Relaxed point defects in Ra2SiS4 (Pnma)

Each is one defect in a periodic cell, named by the atoms that it adds and removes. Nearby atoms may have rearranged, and its site needn't be the most stable one. Unless it was free, the lattice is the bulk crystal's, which may come from another functional.

K in place of one Ra atom (KRa15S32Si8, charge -1), relaxed in r2SCAN:
56
Lattice="9.2214 -6.9173 0 9.2214 6.9173 0 0 0 12.2715" pbc="T T T"
Si 11.365 -5.194 0.943
S 6.363 -1.768 1.031
S 15.581 -1.722 1.017
K 5.796 1.716 0.993
Si 11.415 1.72 0.953
Ra 15.118 1.721 1.097
S 9.245 -5.194 1.155
S 9.322 1.717 1.25
S 12.13 -3.459 1.844
S 2.902 -0.015 1.843
S 12.252 -0.01 1.82
S 12.246 3.46 1.805
Ra 9.371 -1.682 2.113
Ra 9.366 5.122 2.117
Ra 14.09 -1.81 3.998
Ra 4.867 -1.663 3.997
S 16.846 -0.005 4.335
S 7.639 -3.445 4.374
S 7.672 -0.02 4.448
S 7.674 3.475 4.464
Ra 10.513 -5.198 4.889
S 13.92 1.738 4.896
S 11.065 -1.706 4.99
S 4.706 1.724 4.966
Ra 10.515 1.727 4.957
S 11.062 5.183 4.996
Si 16.017 1.727 5.207
Si 6.811 1.723 5.262
Si 2.407 -1.737 7.035
Si 11.628 -1.718 7.03
S 7.388 -5.21 7.242
S 13.727 -1.711 7.345
S 7.385 1.713 7.302
S 4.506 -1.737 7.352
Ra 7.896 -1.723 7.38
Ra 7.897 5.176 7.376
S 10.795 -3.472 7.854
S 1.568 0.003 7.879
S 10.782 0.007 7.897
S 10.785 3.446 7.89
Ra 13.589 1.73 8.217
Ra 4.363 1.723 8.251
Ra 9.061 -5.179 10.127
Ra 9.032 1.726 10.213
S 6.279 3.519 10.333
S 6.262 -3.475 10.407
S 6.273 -0.046 10.369
S 15.497 0.026 10.416
S 9.187 -1.743 11.061
S 9.196 5.188 11.067
Ra 12.642 -1.763 11.23
Ra 3.424 -1.702 11.221
S 2.843 1.723 11.201
S 12.083 1.711 11.199
Si 7.075 -1.745 11.303
Si 7.083 5.204 11.294

K in place of one Ra atom (KRa15S32Si8, charge +1), relaxed in r2SCAN:
56
Lattice="9.2214 -6.9173 0 9.2214 6.9173 0 0 0 12.2715" pbc="T T T"
S 6.353 -1.487 0.813
Si 11.299 -5.156 0.899
S 15.589 -1.832 0.981
Si 11.563 1.714 0.978
S 9.167 -5.019 1.056
S 9.476 1.707 1.248
Ra 15.196 1.585 1.479
S 12.106 -3.461 1.846
K 5.896 1.796 1.812
S 12.389 3.472 1.809
S 2.739 0.003 1.855
S 12.341 -0.034 1.866
Ra 9.442 -1.63 2.139
Ra 9.39 4.964 2.157
Ra 4.715 -1.662 4.035
Ra 13.973 -1.862 4.057
S 7.462 -3.509 4.154
S 16.736 -0.034 4.18
S 7.546 -0.03 4.282
S 7.569 3.408 4.449
Ra 10.445 -5.253 4.833
S 13.822 1.657 4.91
S 10.941 -1.742 5.042
S 4.63 1.679 4.976
Ra 10.434 1.675 5.025
Si 15.924 1.68 5.12
S 10.945 5.141 5.05
Si 6.736 1.65 5.277
S 7.411 -5.235 7.106
Si 2.408 -1.765 7.063
Ra 7.982 -1.809 7.06
Si 11.617 -1.792 7.065
Ra 7.937 5.138 7.233
S 13.714 -1.816 7.336
S 4.508 -1.716 7.347
S 7.378 1.549 7.29
S 10.748 -3.543 7.838
S 1.536 -0.05 7.909
S 10.813 -0.06 7.948
S 10.839 3.394 7.906
Ra 13.597 1.619 8.201
Ra 4.302 1.687 8.205
Ra 9.027 -5.262 10.047
S 6.322 -3.094 10.014
S 6.272 3.458 10.146
S 15.567 -0.233 10.212
Ra 9.275 1.773 10.192
S 9.281 -1.592 11.009
S 6.288 1.558 10.998
S 9.258 5.067 11.135
S 2.716 1.732 11.15
S 12.295 1.697 11.24
Ra 12.72 -1.809 11.291
Ra 3.38 -1.646 11.273
Si 7.174 5.115 11.328
Si 7.33 -1.991 11.38

K in place of one Ra atom (KRa15S32Si8, charge +3), loosely relaxed in r2SCAN:
56
Lattice="9.2214 -6.9173 0 9.2214 6.9173 0 0 0 12.2715" pbc="T T T"
S 9.372 -5.207 0.846
S 6.309 -1.672 0.821
Si 11.452 1.735 0.946
Si 11.463 -5.16 1.025
S 15.582 -1.927 1.121
S 9.356 1.743 1.195
Ra 15.172 1.576 1.482
S 3.044 -0.064 1.596
S 12.258 0.003 1.848
S 12.33 3.463 1.768
S 12.13 -3.459 1.964
K 6.157 1.741 1.99
Ra 9.473 5.05 2.078
Ra 9.426 -1.618 2.159
Ra 4.778 -1.705 4.03
S 7.565 -3.526 4.138
Ra 14.023 -1.83 4.094
S 16.824 -0.033 4.112
S 7.628 -0.051 4.357
S 7.67 3.396 4.42
S 13.9 1.658 4.845
S 4.717 1.685 4.897
Ra 10.474 -5.188 4.956
Ra 10.511 1.668 5.004
S 10.989 -1.75 5.087
Si 16 1.66 5.069
S 10.995 5.186 5.078
Si 6.816 1.666 5.277
S 7.486 -5.29 7.066
Si 2.498 -1.779 7.08
Ra 8.033 -1.823 7.09
Si 11.658 -1.775 7.109
Ra 8.08 5.142 7.093
S 4.595 -1.716 7.34
S 7.409 1.619 7.323
S 13.765 -1.789 7.377
S 10.795 -3.523 7.928
S 10.927 3.39 7.947
S 1.652 -0.09 8.022
S 10.842 -0.059 8.011
Ra 4.318 1.719 7.997
Ra 13.653 1.571 8.138
Ra 8.98 -5.364 9.931
S 6.338 -3.216 9.976
Ra 9.113 1.748 10.142
S 6.015 3.429 10.284
S 15.373 0.008 10.582
S 8.989 5.017 10.889
Ra 3.315 -1.95 11.021
S 9.205 -1.581 10.998
S 3.036 1.95 11.145
Ra 12.543 -1.551 11.232
S 12.078 1.729 11.171
S 5.129 1.865 11.316
Si 7.299 -2.141 11.394
Si 6.985 5.215 11.449

K in place of one Ra atom (KRa15S32Si8, charge +2, atomic moments summing to 0.6 μB), relaxed in r2SCAN:
56
Lattice="9.2214 -6.9173 0 9.2214 6.9173 0 0 0 12.2715" pbc="T T T"
S 6.322 -1.53 0.813
Si 11.382 -5.195 0.938
S 9.256 -5.066 0.991
S 15.583 -1.919 1.042
Si 11.5 1.695 0.961
S 9.407 1.691 1.232
Ra 15.196 1.558 1.479
S 12.152 -3.479 1.849
S 12.305 -0.045 1.842
S 12.352 3.43 1.808
S 2.809 -0.045 1.856
K 5.97 1.741 1.905
Ra 9.441 -1.66 2.158
Ra 9.412 4.952 2.154
Ra 13.987 -1.854 4.074
Ra 4.746 -1.729 4.052
S 7.518 -3.54 4.162
S 16.773 -0.051 4.158
S 7.573 -0.065 4.333
S 7.594 3.371 4.442
Ra 10.474 -5.261 4.831
S 13.856 1.643 4.889
S 4.655 1.658 4.956
Ra 10.463 1.653 5.045
S 10.972 -1.747 5.058
Si 15.957 1.654 5.114
S 10.962 5.089 5.068
Si 6.756 1.628 5.293
S 7.429 -5.283 7.11
Si 2.429 -1.781 7.081
Ra 7.993 -1.846 7.076
Si 11.637 -1.772 7.082
Ra 8.007 5.153 7.118
S 7.373 1.558 7.325
S 13.737 -1.779 7.365
S 4.523 -1.727 7.366
S 10.777 -3.528 7.865
S 1.553 -0.04 7.875
S 10.806 -0.056 7.97
S 10.846 3.407 7.973
Ra 4.278 1.686 8.118
Ra 13.612 1.608 8.184
Ra 9.076 -5.275 10.015
S 6.322 -3.137 10.002
S 6.266 3.691 10.072
Ra 9.178 1.758 10.18
S 15.479 0.068 10.536
S 9.241 -1.583 11.004
S 5.961 1.936 11.024
S 9.179 5.144 11.068
Ra 3.339 -1.806 11.226
S 2.886 1.676 11.172
S 12.154 1.703 11.199
Ra 12.663 -1.74 11.292
Si 7.308 -2.057 11.393
Si 7.125 5.301 11.415
